Relaxed structures: HfZr2

In HfZr2, every Zr atom was replaced by Be, Ti or Ta. Each began in the structure of HfZr2, and the atoms and the lattice relaxed within its symmetry.

HfZr2 (P6/mmm), relaxed in LDA (VASP):
{"group": "P6/mmm", "cell": {"a": 4.895, "c": 3.065}, "sites": [["Hf", "1a", 0, 0, 0], ["Zr", "2d", "1/3", "2/3", 0.5]]}

HfZr2 (P6/mmm), relaxed in vdW-DF3-opt2 (Quantum ESPRESSO):
{"group": "P6/mmm", "cell": {"a": 4.964, "c": 3.099}, "sites": [["Hf", "1a", 0, 0, 0], ["Zr", "2d", "1/3", "2/3", 0.5]]}

HfZr2 (P6/mmm), relaxed in HSE06 (our DFT code):
{"group": "P6/mmm", "cell": {"a": 5.017, "c": 3.131}, "sites": [["Hf", "1a", 0, 0, 0], ["Zr", "2d", "1/3", "2/3", 0.5]]}

HfZr2 (P6/mmm), relaxed in HISS (our DFT code):
{"group": "P6/mmm", "cell": {"a": 5.029, "c": 3.131}, "sites": [["Hf", "1a", 0, 0, 0], ["Zr", "2d", "1/3", "2/3", 0.5]]}

HfZr2 (P6/mmm), relaxed in rev-vdW-DF2 (CP2K):
{"group": "P6/mmm", "cell": {"a": 4.994, "c": 3.114}, "sites": [["Hf", "1a", 0, 0, 0], ["Zr", "2d", "1/3", "2/3", 0.5]]}

HfBe2 (P6/mmm), relaxed in vdW-DF3-opt2 (Quantum ESPRESSO):
{"group": "P6/mmm", "cell": {"a": 3.765, "c": 3.159}, "sites": [["Be", "2d", "1/3", "2/3", 0.5], ["Hf", "1a", 0, 0, 0]]}

HfBe2 (P6/mmm), relaxed in r2SCAN+SOC (our DFT code):
{"group": "P6/mmm", "cell": {"a": 3.775, "c": 3.167}, "sites": [["Be", "2d", "1/3", "2/3", 0.5], ["Hf", "1a", 0, 0, 0]]}

HfBe2 (P6/mmm), relaxed in HISS (our DFT code):
{"group": "P6/mmm", "cell": {"a": 3.794, "c": 3.147}, "sites": [["Be", "2d", "1/3", "2/3", 0.5], ["Hf", "1a", 0, 0, 0]]}

HfTi2 (P6/mmm), relaxed in r2SCAN (our DFT code):
{"group": "P6/mmm", "cell": {"a": 4.691, "c": 2.972}, "sites": [["Hf", "1a", 0, 0, 0], ["Ti", "2d", "1/3", "2/3", 0.5]]}

HfTi2 (P6/mmm), relaxed in PBEsol (our DFT code):
{"group": "P6/mmm", "cell": {"a": 4.634, "c": 2.949}, "sites": [["Hf", "1a", 0, 0, 0], ["Ti", "2d", "1/3", "2/3", 0.5]]}

HfTi2 (P6/mmm), relaxed in LDA (VASP):
{"group": "P6/mmm", "cell": {"a": 4.568, "c": 2.92}, "sites": [["Hf", "1a", 0, 0, 0], ["Ti", "2d", "1/3", "2/3", 0.5]]}

HfTi2 (P6/mmm), relaxed in vdW-DF3-opt2 (Quantum ESPRESSO):
{"group": "P6/mmm", "cell": {"a": 4.645, "c": 2.956}, "sites": [["Hf", "1a", 0, 0, 0], ["Ti", "2d", "1/3", "2/3", 0.5]]}

HfTi2 (P6/mmm), relaxed in r2SCAN+SOC (our DFT code):
{"group": "P6/mmm", "cell": {"a": 4.687, "c": 2.971}, "sites": [["Hf", "1a", 0, 0, 0], ["Ti", "2d", "1/3", "2/3", 0.5]]}

HfTi2 (P6/mmm), relaxed in HSE06 (our DFT code):
{"group": "P6/mmm", "cell": {"a": 4.698, "c": 2.972}, "sites": [["Hf", "1a", 0, 0, 0], ["Ti", "2d", "1/3", "2/3", 0.5]]}

HfTi2 (P6/mmm), relaxed in HISS (our DFT code):
{"group": "P6/mmm", "cell": {"a": 4.702, "c": 2.964}, "sites": [["Hf", "1a", 0, 0, 0], ["Ti", "2d", "1/3", "2/3", 0.5]]}

HfTi2 (P6/mmm), relaxed in rev-vdW-DF2 (CP2K):
{"group": "P6/mmm", "cell": {"a": 4.662, "c": 2.974}, "sites": [["Hf", "1a", 0, 0, 0], ["Ti", "2d", "1/3", "2/3", 0.5]]}

HfTa2 (P6/mmm), unstable to distortion according to a learned potential, relaxed in r2SCAN (our DFT code):
{"group": "P6/mmm", "cell": {"a": 4.875, "c": 2.876}, "sites": [["Hf", "1a", 0, 0, 0], ["Ta", "2d", "1/3", "2/3", 0.5]]}

HfTa2 (P6/mmm), unstable to distortion according to a learned potential, relaxed in PBEsol (our DFT code):
{"group": "P6/mmm", "cell": {"a": 4.824, "c": 2.854}, "sites": [["Hf", "1a", 0, 0, 0], ["Ta", "2d", "1/3", "2/3", 0.5]]}

HfTa2 (P6/mmm), unstable to distortion according to a learned potential, relaxed in vdW-DF3-opt2 (Quantum ESPRESSO):
{"group": "P6/mmm", "cell": {"a": 4.837, "c": 2.86}, "sites": [["Hf", "1a", 0, 0, 0], ["Ta", "2d", "1/3", "2/3", 0.5]]}

HfTa2 (P6/mmm), unstable to distortion according to a learned potential, relaxed in r2SCAN+SOC (our DFT code):
{"group": "P6/mmm", "cell": {"a": 4.871, "c": 2.879}, "sites": [["Hf", "1a", 0, 0, 0], ["Ta", "2d", "1/3", "2/3", 0.5]]}

HfTa2 (P6/mmm), unstable to distortion according to a learned potential, relaxed in HSE06 (our DFT code):
{"group": "P6/mmm", "cell": {"a": 4.886, "c": 2.896}, "sites": [["Hf", "1a", 0, 0, 0], ["Ta", "2d", "1/3", "2/3", 0.5]]}

HfTa2 (P6/mmm), unstable to distortion according to a learned potential, relaxed in HISS (our DFT code):
{"group": "P6/mmm", "cell": {"a": 4.891, "c": 2.892}, "sites": [["Hf", "1a", 0, 0, 0], ["Ta", "2d", "1/3", "2/3", 0.5]]}

HfTi2 (P6/mmm), held on the lattice of HfZr2, relaxed in r2SCAN (our DFT code):
{"group": "P6/mmm", "cell": {"a": 5.009, "c": 3.127}, "sites": [["Hf", "1a", 0, 0, 0], ["Ti", "2d", "1/3", "2/3", 0.5]]}

HfTi2 (P6/mmm), held on the lattice of HfZr2, relaxed in PBEsol (our DFT code):
{"group": "P6/mmm", "cell": {"a": 4.945, "c": 3.092}, "sites": [["Hf", "1a", 0, 0, 0], ["Ti", "2d", "1/3", "2/3", 0.5]]}

HfTi2 (P6/mmm), held on the lattice of HfZr2, relaxed in vdW-DF3-opt2 (Quantum ESPRESSO):
{"group": "P6/mmm", "cell": {"a": 4.964, "c": 3.099}, "sites": [["Hf", "1a", 0, 0, 0], ["Ti", "2d", "1/3", "2/3", 0.5]]}

HfTi2 (P6/mmm), held on the lattice of HfZr2, relaxed in r2SCAN+SOC (our DFT code):
{"group": "P6/mmm", "cell": {"a": 5.007, "c": 3.125}, "sites": [["Hf", "1a", 0, 0, 0], ["Ti", "2d", "1/3", "2/3", 0.5]]}

HfTi2 (P6/mmm), held on the lattice of HfZr2, relaxed in HSE06 (our DFT code):
{"group": "P6/mmm", "cell": {"a": 5.017, "c": 3.131}, "sites": [["Hf", "1a", 0, 0, 0], ["Ti", "2d", "1/3", "2/3", 0.5]]}

HfTi2 (P6/mmm), held on the lattice of HfZr2, relaxed in HISS (our DFT code):
{"group": "P6/mmm", "cell": {"a": 5.03, "c": 3.131}, "sites": [["Hf", "1a", 0, 0, 0], ["Ti", "2d", "1/3", "2/3", 0.5]]}
